Relaxed point defects in SiO2 (P212121)

Each is one defect in a periodic cell, named by the atoms that it adds and removes. Nearby atoms may have rearranged, and its site needn't be the most stable one. Unless it was free, the lattice is the bulk crystal's, which may come from another functional.

One interstitial Cu atom (CuO96Si48, charge +1), loosely relaxed in r2SCAN:
145
Lattice="4.9287 -8.3001 0 -4.9287 -8.3001 0 0 0 -26.3962" pbc="T T T"
O 1.337 -14.154 -26.104
O 1.324 -5.728 -26.123
O 2.292 -10.31 -25.952
O -2.627 -10.214 -25.983
Si 0.074 -15.05 -25.652
Si 0.737 -9.823 -25.674
Si 0.139 -6.721 -25.667
Si 0.771 -1.57 -25.68
O -4.41 -8.3 -25.573
O 0.721 -8.227 -25.646
O -0.416 -14.557 -24.196
Cu 3.282 -10.497 -24.221
O 0.326 -10.41 -24.229
O -0.357 -6.293 -24.192
O 0.337 -2.218 -24.213
Si 0.677 -10.978 -22.761
Si 0.066 -14.113 -22.721
O 0.517 -12.563 -22.732
Si 0.131 -5.869 -22.714
O 0.71 -4.359 -22.747
Si 0.808 -2.767 -22.72
O 2.269 -10.609 -22.496
O -2.63 -10.559 -22.446
O 1.317 -6.859 -22.252
O -3.599 -6.721 -22.298
O -1.167 -14.28 -21.701
O -1.137 -5.922 -21.723
O -0.182 -10.251 -21.625
O -0.211 -2.142 -21.64
Si 3.203 -10.048 -21.235
Si -1.726 -9.944 -21.235
O 3.087 -8.459 -21.188
Si 2.556 -6.936 -21.207
Si -2.387 -6.827 -21.226
O -1.919 -8.361 -21.149
O 2.755 -10.756 -19.892
O -2.099 -10.665 -19.869
O 2.061 -6.494 -19.764
O -2.891 -6.314 -19.807
Si -2.509 -11.073 -18.357
O 1.924 -4.296 -18.366
O 1.787 -12.543 -18.252
Si 2.368 -11.057 -18.341
Si 1.702 -5.883 -18.313
Si -3.27 -5.839 -18.312
O 0.134 -14.549 -18.006
O 0.154 -6.192 -17.998
O -3.712 -10.101 -17.902
O 1.22 -10.014 -17.906
O -1.222 -10.938 -17.403
O -1.244 -2.637 -17.431
O 2.612 -6.582 -17.185
O -2.315 -6.539 -17.227
Si -0.042 -9.957 -16.886
O -0.596 -8.457 -16.867
Si -0.778 -6.865 -16.856
Si -0.038 -1.706 -16.882
Si -0.773 -15.204 -16.831
O 4.372 -8.493 -16.822
O -0.39 -14.584 -15.405
O 0.454 -10.435 -15.436
O -0.398 -6.275 -15.418
O 0.439 -2.223 -15.44
O -0.503 -12.407 -13.967
Si -0.746 -13.991 -13.945
Si 0.018 -10.893 -13.945
Si -0.756 -5.726 -13.942
O -0.552 -4.137 -13.923
Si 0.009 -2.638 -13.935
O -2.293 -6.06 -13.599
O 2.64 -5.988 -13.585
O -1.171 -9.923 -13.44
O 3.779 -9.932 -13.434
O 1.305 -10.789 -12.983
O 1.31 -2.553 -12.989
O 0.169 -14.701 -12.825
O 0.179 -6.438 -12.841
Si -2.465 -9.84 -12.478
Si 2.49 -9.817 -12.467
O -3.041 -8.345 -12.509
O 1.978 -8.3 -12.486
Si -3.226 -6.753 -12.477
Si 1.724 -6.718 -12.47
O -2.026 -10.252 -10.983
O 2.916 -10.26 -10.977
O -2.85 -6.194 -11.017
O 2.056 -6.142 -11.005
O 1.944 -12.295 -9.599
Si -3.224 -5.58 -9.579
Si 1.675 -5.535 -9.566
O 1.848 -3.941 -9.596
Si 2.43 -10.771 -9.527
Si -2.53 -10.738 -9.53
O 0.156 -14.171 -9.23
O 0.145 -5.89 -9.197
O -3.724 -9.772 -9.027
O 1.204 -9.845 -9.025
O -1.277 -10.666 -8.512
O -1.251 -2.367 -8.504
O -2.321 -6.277 -8.433
O 2.617 -6.173 -8.419
Si -0.778 -14.853 -8.107
O -0.56 -8.179 -8.051
O 4.296 -8.149 -8.124
Si -0.781 -6.591 -8.079
Si -0.078 -1.35 -8.058
Si -0.067 -9.703 -8.044
O -0.394 -14.305 -6.644
O -0.462 -5.995 -6.619
O 0.354 -10.114 -6.545
O 0.35 -1.692 -6.543
Si 0.077 -13.859 -5.188
O 0.647 -12.36 -5.202
Si 0.009 -5.5 -5.178
O 0.458 -3.964 -5.219
Si 0.738 -10.76 -5.138
Si 0.689 -2.38 -5.143
O -2.694 -10.412 -4.764
O 2.254 -10.363 -4.751
O -3.679 -6.549 -4.671
O 1.251 -6.412 -4.682
O -1.181 -13.925 -4.168
O -1.221 -5.632 -4.127
O -0.216 -10.187 -3.959
O -0.211 -1.729 -3.957
Si -1.733 -9.741 -3.667
O -1.838 -8.142 -3.699
Si -2.403 -6.642 -3.698
Si 2.511 -6.544 -3.696
Si 3.181 -9.664 -3.646
O 2.979 -8.078 -3.621
O -2.152 -10.248 -2.181
O 2.799 -10.228 -2.163
O -2.874 -6.24 -2.195
O 2.06 -6.062 -2.214
Si 3.223 -10.919 -0.798
Si -1.702 -10.843 -0.771
Si -2.368 -5.743 -0.761
Si 2.573 -5.643 -0.756
O -1.89 -4.202 -0.808
O -1.801 -12.438 -0.735
O -0.173 -10.43 -0.438
O -0.184 -2.26 -0.383
O -1.124 -6.654 -0.268
O 3.768 -6.631 -0.282

One interstitial Cu atom (CuO96Si48, charge +3), relaxed in r2SCAN:
145
Lattice="4.9287 -8.3001 0 -4.9287 -8.3001 0 0 0 -26.3962" pbc="T T T"
O 2.094 -10.518 -26.083
O -2.765 -9.946 -26.055
O -3.4 -5.725 -26.088
O 1.433 -6.214 -25.958
Si 0.175 -14.775 -25.657
Si 0.575 -10.176 -25.716
Si 0.088 -7.027 -25.602
Si 0.644 -1.329 -25.604
O 0.399 -8.598 -25.479
O -4.491 -8.044 -25.416
O 0.202 -10.934 -24.312
O -0.293 -14.111 -24.235
O -0.447 -6.493 -24.163
O 0.335 -2.053 -24.189
Si 0.66 -10.967 -22.799
Si 0.025 -5.898 -22.752
O 0.287 -4.315 -22.82
Si 0.599 -2.739 -22.771
Si 0.129 -14.071 -22.707
O 2.131 -10.341 -22.588
O -3.631 -6.84 -22.382
O 0.784 -12.57 -22.288
O -2.809 -10.796 -22.285
O 1.344 -6.684 -22.25
O -0.328 -10.242 -21.763
O -1.105 -14.26 -21.704
O -1.175 -6.151 -21.671
O -0.349 -2.035 -21.645
Si 3.074 -9.89 -21.358
Si -2.466 -7.02 -21.28
Si -1.842 -10.115 -21.199
Si 2.537 -6.792 -21.178
O -2.174 -8.548 -20.969
O 2.965 -8.344 -20.99
Cu 1.644 -12.589 -20.525
O 2.508 -10.792 -20.072
O -3.077 -6.255 -19.934
O -1.92 -10.861 -19.785
O 2.093 -6.201 -19.767
O 1.945 -12.577 -18.459
Si 2.455 -11.005 -18.422
Si -2.392 -11.072 -18.255
Si -3.258 -5.903 -18.323
Si 1.713 -5.805 -18.257
O 1.888 -4.223 -18.08
O 0.174 -6.193 -17.984
O 0.146 -14.433 -17.941
O -3.507 -9.969 -17.855
O 1.332 -10.059 -17.822
O -1.042 -2.581 -17.763
O -2.27 -6.663 -17.356
O -1.094 -10.962 -17.308
O 2.625 -6.601 -17.193
Si 0.064 -1.659 -16.98
O 4.421 -8.469 -16.926
Si -0.735 -6.892 -16.85
Si -0.769 -15.194 -16.815
Si 0.067 -9.972 -16.792
O -0.466 -8.466 -16.793
O 0.326 -2.256 -15.523
O -0.372 -14.649 -15.371
O 0.587 -10.449 -15.356
O -0.521 -6.226 -15.42
O -0.407 -12.456 -13.955
Si -0.06 -2.612 -13.99
Si -0.723 -14.026 -13.919
Si 0.057 -10.925 -13.897
Si -0.813 -5.694 -13.922
O -0.635 -4.104 -13.92
O 2.644 -5.966 -13.606
O -1.187 -9.983 -13.485
O 3.729 -9.89 -13.48
O -2.327 -6.044 -13.513
O 1.265 -2.515 -13.084
O 1.285 -10.777 -12.87
O 0.18 -6.391 -12.866
O 0.145 -14.774 -12.785
Si -2.475 -9.882 -12.517
Si 2.485 -9.777 -12.455
O -2.987 -8.366 -12.459
O 1.95 -8.268 -12.484
Si 1.719 -6.683 -12.493
Si -3.245 -6.785 -12.411
O -2.051 -10.383 -11.044
O 2.963 -10.183 -10.97
O 2.085 -6.101 -11.037
O -2.918 -6.249 -10.932
O 2.003 -12.271 -9.656
Si -2.521 -10.777 -9.555
Si 1.692 -5.574 -9.571
Si 2.455 -10.736 -9.543
Si -3.213 -5.544 -9.518
O 1.855 -3.98 -9.533
O 0.156 -5.945 -9.256
O 0.178 -14.061 -9.081
O -3.706 -9.789 -9.081
O 1.209 -9.844 -9.03
O -1.259 -10.67 -8.558
O -1.24 -2.326 -8.511
O 2.624 -6.253 -8.443
O -2.283 -6.204 -8.372
Si -0.069 -9.705 -8.055
O -0.591 -8.188 -8.081
O 4.405 -8.127 -8.114
Si -0.746 -6.591 -8.084
Si -0.032 -1.35 -8.077
Si -0.773 -14.845 -8.039
O -0.3 -6.023 -6.653
O 0.332 -10.097 -6.553
O 0.397 -1.745 -6.586
O -0.509 -14.359 -6.532
O 0.64 -4.006 -5.276
O 0.442 -12.322 -5.192
Si 0.136 -5.529 -5.193
Si 0.757 -2.406 -5.174
Si 0.033 -13.869 -5.104
Si 0.691 -10.739 -5.127
O 2.243 -10.45 -4.802
O -2.648 -10.324 -4.821
O 1.335 -6.465 -4.659
O -3.601 -6.431 -4.677
O -1.126 -5.616 -4.192
O -1.129 -14.053 -3.998
O -0.205 -10.082 -3.952
O -0.21 -1.827 -4.017
Si 3.179 -9.806 -3.655
Si -1.741 -9.684 -3.652
O -1.852 -8.083 -3.659
Si -2.337 -6.554 -3.683
O 2.97 -8.215 -3.592
Si 2.532 -6.671 -3.596
O 2.795 -10.454 -2.232
O -2.24 -10.257 -2.236
O -2.755 -6.079 -2.199
O 2.021 -6.238 -2.129
Si 3.223 -10.936 -0.759
Si -1.989 -10.846 -0.761
O -2.499 -12.37 -0.686
Si -2.173 -5.701 -0.744
Si 2.461 -5.678 -0.682
O -1.5 -4.235 -0.74
O -0.407 -10.759 -0.443
O -0.988 -14.526 -0.334
O -1.058 -6.79 -0.312
O -0.335 -1.907 -0.342

One interstitial Cu atom (CuO96Si48, charge -1), loosely relaxed in r2SCAN:
145
Lattice="4.9287 -8.3001 0 -4.9287 -8.3001 0 0 0 -26.3962" pbc="T T T"
O 1.218 -13.927 -26.194
O 1.174 -5.756 -26.125
O 2.243 -10.23 -26.007
O -2.683 -10.112 -25.931
O -4.366 -8.118 -25.77
Si 0.039 -14.906 -25.67
O 0.536 -8.261 -25.731
Si 0.731 -9.852 -25.587
Si -0.003 -6.755 -25.639
Si 0.717 -1.407 -25.598
O -0.366 -14.479 -24.18
O -0.462 -6.35 -24.151
O 0.422 -10.287 -24.083
O 0.323 -1.819 -24.107
O 0.87 -12.54 -22.873
O 0.168 -4.11 -22.926
Si 0.163 -13.979 -22.725
Si -0.011 -5.69 -22.74
Si 0.595 -2.568 -22.694
Si 0.828 -10.939 -22.648
O -2.757 -10.805 -22.349
O 1.347 -6.389 -22.268
O 2.251 -10.373 -22.202
O -3.67 -6.747 -22.214
O -1.115 -13.881 -21.748
O -1.222 -5.917 -21.663
O -0.287 -10.561 -21.561
O -1.837 -8.471 -21.521
O 3.173 -8.076 -21.453
O -0.208 -1.855 -21.509
Si -1.787 -10.07 -21.275
Si 2.625 -6.591 -21.281
Si -2.405 -6.998 -21.241
Si 3.215 -9.665 -21.07
Cu -1.798 -4.313 -20.408
O -2.201 -10.42 -19.779
O 2.169 -6.231 -19.795
O -2.765 -6.758 -19.714
O 2.864 -9.839 -19.535
Si 2.422 -11.394 -18.663
Si -2.696 -10.858 -18.307
Si 1.75 -5.718 -18.328
O 1.816 -4.115 -18.315
O 0.972 -10.668 -18.165
Si -3.123 -6.221 -18.202
O 0.293 -15.046 -17.955
O 1.905 -12.965 -17.968
O 0.245 -6.202 -18
O 0.947 -1.66 -17.935
O -1.412 -2.835 -17.411
O -1.509 -10.635 -17.243
O -2.122 -7.06 -17.22
O 2.724 -6.35 -17.211
Si 0.031 -10.172 -16.996
Si -0.549 -7.061 -16.876
Si -0.325 -1.784 -16.932
O 0.031 -8.556 -16.823
Si 4.129 -7.041 -16.825
O 3.956 -8.627 -16.64
O 0.466 -10.75 -15.529
O 0.325 -2.3 -15.516
O -0.325 -14.692 -15.413
O -0.32 -6.353 -15.432
Si -0.712 -14.146 -13.962
Si 0.022 -11.055 -14.027
Si -0.709 -5.795 -13.988
Si -0.015 -2.683 -14.008
O -0.536 -12.554 -13.861
O -0.492 -4.21 -13.874
O 2.681 -6.202 -13.609
O -2.253 -6.11 -13.622
O -1.14 -10.024 -13.54
O 3.749 -10.005 -13.445
O 1.297 -2.508 -13.073
O 1.285 -10.898 -13.017
O 0.191 -6.529 -12.851
O 0.215 -14.864 -12.84
Si -2.405 -9.908 -12.554
Si 2.463 -9.936 -12.49
Si -3.161 -6.803 -12.492
Si 1.726 -6.839 -12.486
O -2.857 -8.375 -12.408
O 1.931 -8.426 -12.381
O -1.965 -10.43 -11.077
O 2.923 -10.415 -11.008
O 2.077 -6.181 -11.048
O -2.851 -6.141 -11.046
Si -2.443 -10.81 -9.595
Si -3.2 -5.609 -9.578
Si 1.729 -5.613 -9.595
O 1.975 -12.329 -9.466
Si 2.487 -10.812 -9.519
O 1.973 -4.029 -9.528
O 0.184 -14.2 -9.205
O 0.183 -5.908 -9.226
O -3.652 -9.834 -9.131
O 1.293 -9.841 -9.019
O -1.195 -10.655 -8.576
O -2.284 -6.362 -8.476
O 2.643 -6.346 -8.477
O -1.17 -2.368 -8.526
Si -0.743 -14.908 -8.093
Si 0.006 -9.71 -8.059
O 4.461 -8.186 -8.062
Si -0.737 -6.605 -8.101
Si 0.049 -1.403 -8.091
O -0.476 -8.183 -8.042
O -0.436 -5.954 -6.663
O -0.467 -14.287 -6.635
O 0.398 -10.132 -6.56
O 0.556 -1.799 -6.616
Si -0.009 -13.843 -5.165
O 0.517 -12.33 -5.169
Si -0.004 -5.498 -5.191
O 0.511 -3.982 -5.198
Si 0.731 -10.742 -5.119
Si 0.766 -2.401 -5.146
O -2.646 -10.437 -4.67
O 2.269 -10.439 -4.742
O -3.736 -6.506 -4.679
O 1.19 -6.455 -4.678
O -1.264 -13.936 -4.151
O -1.279 -5.586 -4.205
O -0.197 -1.686 -4.066
O -0.18 -10.062 -3.971
Si 3.2 -9.688 -3.657
O -1.887 -8.082 -3.743
O 2.947 -8.106 -3.701
Si -2.45 -6.581 -3.706
Si 2.446 -6.585 -3.675
Si -1.703 -9.671 -3.606
O 2.893 -10.214 -2.173
O -2.895 -6.137 -2.225
O 1.977 -6.143 -2.199
O -2.043 -10.094 -2.098
O -2.104 -12.361 -0.832
Si -2.424 -5.627 -0.764
O -1.835 -4.136 -0.844
Si -1.774 -10.799 -0.671
Si 3.228 -10.839 -0.725
Si 2.421 -5.607 -0.737
O -0.194 -2.172 -0.302
O -0.234 -10.619 -0.243
O -1.276 -6.627 -0.232
O 3.679 -6.478 -0.239

One interstitial Cu atom (CuO96Si48, atomic moments summing to 0.5 μB), relaxed in r2SCAN:
145
Lattice="4.9287 -8.3001 0 -4.9287 -8.3001 0 0 0 -26.3962" pbc="T T T"
O 1.256 -14.144 -26.158
O 1.28 -5.706 -26.134
O 2.267 -10.261 -25.988
O -2.678 -10.208 -26.014
O 0.657 -8.215 -25.751
Si 0.035 -15.07 -25.653
Si 0.741 -9.812 -25.682
Si 0.104 -6.708 -25.664
Si 0.711 -1.603 -25.653
O -4.449 -8.315 -25.589
O -0.427 -14.558 -24.194
O 0.308 -10.331 -24.221
Cu -1.782 -3.725 -24.238
O 0.334 -2.26 -24.217
O -0.312 -6.375 -24.145
Si 0.645 -10.927 -22.764
Si 0.779 -2.789 -22.752
Si 0.055 -14.078 -22.731
O 0.319 -12.494 -22.706
Si 0.185 -5.887 -22.692
O 0.821 -4.4 -22.71
O 2.217 -10.661 -22.437
O -2.674 -10.528 -22.428
O -3.534 -6.592 -22.342
O 1.352 -6.91 -22.229
O -1.116 -14.384 -21.669
O -1.055 -5.941 -21.659
O -0.213 -10.145 -21.643
O -0.235 -2.209 -21.637
Si 3.18 -10.123 -21.241
Si -1.76 -9.904 -21.249
Si 2.58 -7.001 -21.185
Si -2.374 -6.771 -21.234
O 3.064 -8.532 -21.088
O -2.015 -8.33 -21.09
O 2.794 -10.839 -19.861
O -2.075 -10.652 -19.865
O -2.903 -6.217 -19.826
O 2.088 -6.494 -19.748
Si -2.486 -11.057 -18.368
Si 2.398 -11.071 -18.321
Si 1.727 -5.873 -18.316
Si -3.259 -5.832 -18.312
O 1.959 -4.285 -18.334
O 1.806 -12.546 -18.127
O 0.146 -14.547 -17.993
O 0.175 -6.166 -17.985
O -3.694 -10.093 -17.892
O 1.254 -10.013 -17.893
O -1.213 -10.902 -17.389
O -1.227 -2.628 -17.386
O -2.303 -6.599 -17.264
O 2.619 -6.578 -17.168
Si -0.009 -9.952 -16.884
Si -0.763 -6.857 -16.866
Si -0.014 -1.696 -16.874
Si -0.764 -15.198 -16.828
O 4.396 -8.483 -16.786
O -0.522 -8.439 -16.81
O -0.384 -14.57 -15.398
O 0.476 -10.454 -15.43
O -0.435 -6.225 -15.426
O 0.476 -2.205 -15.425
Si -0.743 -13.988 -13.941
O -0.493 -12.405 -13.932
Si 0.033 -10.893 -13.943
Si -0.764 -5.693 -13.946
O -0.539 -4.107 -13.896
Si 0.025 -2.61 -13.93
O -2.301 -6.008 -13.578
O 2.641 -5.977 -13.583
O -1.155 -9.92 -13.439
O 3.787 -9.904 -13.442
O 1.317 -10.783 -12.973
O 1.314 -2.522 -12.964
O 0.172 -6.429 -12.858
O 0.164 -14.71 -12.818
Si -2.444 -9.82 -12.474
Si 2.5 -9.801 -12.473
O -3.003 -8.32 -12.515
O 1.971 -8.29 -12.489
Si -3.224 -6.733 -12.472
Si 1.714 -6.708 -12.479
O -2 -10.228 -10.979
O 2.943 -10.241 -10.986
O -2.864 -6.19 -11.004
O 2.04 -6.134 -11.013
O 1.967 -12.278 -9.611
Si -3.222 -5.559 -9.57
Si 1.681 -5.523 -9.57
O 1.892 -3.934 -9.604
Si -2.506 -10.723 -9.528
Si 2.445 -10.75 -9.538
O 0.158 -14.13 -9.208
O 0.146 -5.847 -9.194
O 1.207 -9.828 -9.064
O -3.716 -9.772 -9.042
O -1.262 -10.643 -8.501
O -1.248 -2.34 -8.504
O -2.317 -6.257 -8.43
O 2.617 -6.185 -8.434
Si -0.777 -14.839 -8.097
Si -0.043 -9.677 -8.053
O -0.545 -8.155 -8.09
O 4.325 -8.131 -8.141
Si -0.774 -6.568 -8.078
Si -0.06 -1.336 -8.058
O -0.425 -14.3 -6.63
O 0.418 -10.065 -6.567
O -0.457 -5.994 -6.617
O 0.38 -1.674 -6.553
O 0.631 -12.327 -5.259
O 0.432 -3.947 -5.253
Si 0.073 -13.829 -5.182
Si 0.009 -5.489 -5.171
Si 0.764 -10.733 -5.149
Si 0.702 -2.372 -5.145
O -2.675 -10.435 -4.778
O 2.282 -10.37 -4.748
O -3.668 -6.507 -4.693
O 1.273 -6.375 -4.703
O -1.174 -13.878 -4.151
O -1.214 -5.638 -4.125
O -0.203 -10.153 -3.995
O -0.19 -1.708 -3.972
O -1.857 -8.145 -3.758
Si -1.727 -9.741 -3.674
O 3.016 -8.049 -3.724
Si -2.407 -6.64 -3.695
Si 2.524 -6.525 -3.699
Si 3.202 -9.639 -3.643
O -2.13 -10.24 -2.196
O 2.819 -10.132 -2.161
O -2.89 -6.278 -2.201
O 2.047 -6.095 -2.219
O -2.01 -4.153 -0.974
O -1.846 -12.44 -0.786
Si 3.179 -10.881 -0.783
Si -1.726 -10.842 -0.76
Si -2.423 -5.694 -0.769
Si 2.536 -5.645 -0.75
O -0.199 -10.467 -0.416
O -0.21 -2.286 -0.395
O 3.712 -6.643 -0.268
O -1.171 -6.565 -0.241

One interstitial Cu atom (CuO96Si48, charge +2, atomic moments summing to 0.9 μB), relaxed in r2SCAN:
145
Lattice="4.9287 -8.3001 0 -4.9287 -8.3001 0 0 0 -26.3962" pbc="T T T"
O 2.1 -10.516 -26.083
O -2.759 -9.943 -26.056
O -3.396 -5.725 -26.088
O 1.438 -6.211 -25.959
Si 0.177 -14.776 -25.667
Si 0.58 -10.173 -25.725
Si 0.093 -7.024 -25.613
Si 0.65 -1.329 -25.615
O 0.401 -8.596 -25.474
O -4.492 -8.044 -25.414
O 0.207 -10.928 -24.314
O -0.29 -14.118 -24.236
O -0.441 -6.494 -24.165
O 0.338 -2.048 -24.191
Si 0.66 -10.969 -22.803
Si 0.026 -5.897 -22.757
O 0.284 -4.312 -22.813
Si 0.599 -2.735 -22.777
Si 0.132 -14.073 -22.712
O 2.132 -10.345 -22.577
O -3.628 -6.84 -22.374
O 0.785 -12.573 -22.294
O -2.809 -10.797 -22.283
O 1.348 -6.678 -22.249
O -0.327 -10.25 -21.759
O -1.099 -14.263 -21.702
O -1.17 -6.151 -21.669
O -0.347 -2.034 -21.644
Si 3.076 -9.893 -21.348
Si -2.462 -7.02 -21.273
Si -1.841 -10.119 -21.199
Si 2.541 -6.79 -21.178
O -2.167 -8.55 -20.969
O 2.964 -8.344 -20.988
Cu 1.642 -12.588 -20.525
O 2.515 -10.795 -20.064
O -3.066 -6.254 -19.929
O -1.928 -10.863 -19.785
O 2.092 -6.199 -19.768
O 1.947 -12.579 -18.447
Si 2.455 -11.009 -18.411
Si -2.395 -11.073 -18.251
Si -3.257 -5.902 -18.317
Si 1.711 -5.808 -18.254
O 1.886 -4.226 -18.08
O 0.172 -6.198 -17.984
O 0.145 -14.438 -17.944
O -3.512 -9.972 -17.855
O 1.331 -10.059 -17.82
O -1.043 -2.585 -17.75
O -2.271 -6.668 -17.352
O -1.093 -10.962 -17.312
O 2.627 -6.606 -17.198
Si 0.063 -1.66 -16.966
O 4.421 -8.469 -16.93
Si -0.767 -15.194 -16.809
Si 0.068 -9.974 -16.783
O -0.468 -8.469 -16.799
Si -0.736 -6.893 -16.84
O 0.335 -2.249 -15.513
O -0.374 -14.643 -15.371
O 0.585 -10.452 -15.352
O -0.52 -6.226 -15.417
O -0.411 -12.456 -13.963
Si -0.054 -2.612 -13.975
Si -0.727 -14.026 -13.909
Si 0.058 -10.927 -13.883
Si -0.815 -5.692 -13.911
O -0.633 -4.103 -13.934
O 2.64 -5.971 -13.608
O -1.184 -9.981 -13.483
O 3.732 -9.89 -13.477
O -2.331 -6.041 -13.515
O 1.275 -2.523 -13.08
O 1.297 -10.789 -12.873
O 0.18 -6.393 -12.867
O 0.147 -14.776 -12.788
Si -2.472 -9.88 -12.505
O -2.988 -8.366 -12.481
O 1.943 -8.273 -12.509
Si 1.719 -6.687 -12.483
Si 2.487 -9.776 -12.446
Si -3.243 -6.787 -12.403
O -2.042 -10.38 -11.039
O 2.967 -10.179 -10.966
O 2.082 -6.103 -11.035
O -2.922 -6.252 -10.928
O 2.001 -12.268 -9.659
Si -2.522 -10.779 -9.551
Si 1.689 -5.571 -9.568
Si 2.452 -10.735 -9.538
Si -3.216 -5.54 -9.514
O 1.852 -3.979 -9.526
O 0.154 -5.947 -9.255
O 0.175 -14.057 -9.077
O -3.709 -9.785 -9.091
O 1.206 -9.838 -9.037
O -1.259 -10.673 -8.555
O -1.241 -2.328 -8.51
O 2.622 -6.251 -8.441
O -2.285 -6.2 -8.371
Si -0.07 -9.702 -8.056
O -0.603 -8.191 -8.091
O 4.398 -8.129 -8.128
Si -0.748 -6.594 -8.083
Si -0.032 -1.349 -8.079
Si -0.775 -14.849 -8.038
O 0.334 -10.095 -6.556
O -0.311 -6.029 -6.649
O 0.4 -1.74 -6.589
O -0.517 -14.369 -6.528
O 0.642 -4.007 -5.278
O 0.448 -12.325 -5.196
Si 0.129 -5.525 -5.196
Si 0.754 -2.408 -5.18
Si 0.027 -13.867 -5.107
Si 0.688 -10.742 -5.134
O 2.24 -10.45 -4.804
O -2.652 -10.323 -4.822
O 1.324 -6.468 -4.657
O -3.612 -6.436 -4.673
O -1.133 -5.601 -4.189
O -1.138 -14.038 -3.997
O -0.205 -10.088 -3.952
O -0.212 -1.83 -4.018
Si 3.18 -9.8 -3.666
Si -1.739 -9.679 -3.663
O -1.846 -8.079 -3.666
Si -2.338 -6.554 -3.695
O 2.972 -8.21 -3.596
Si 2.529 -6.669 -3.609
O 2.793 -10.446 -2.236
O -2.235 -10.25 -2.239
O -2.759 -6.082 -2.203
O 2.019 -6.239 -2.133
Si 3.223 -10.935 -0.773
Si -1.988 -10.843 -0.774
Si -2.174 -5.699 -0.757
O -2.494 -12.367 -0.673
Si 2.46 -5.674 -0.696
O -1.5 -4.234 -0.732
O -0.405 -10.758 -0.443
O -0.99 -14.525 -0.335
O -1.06 -6.789 -0.31
O -0.334 -1.91 -0.342
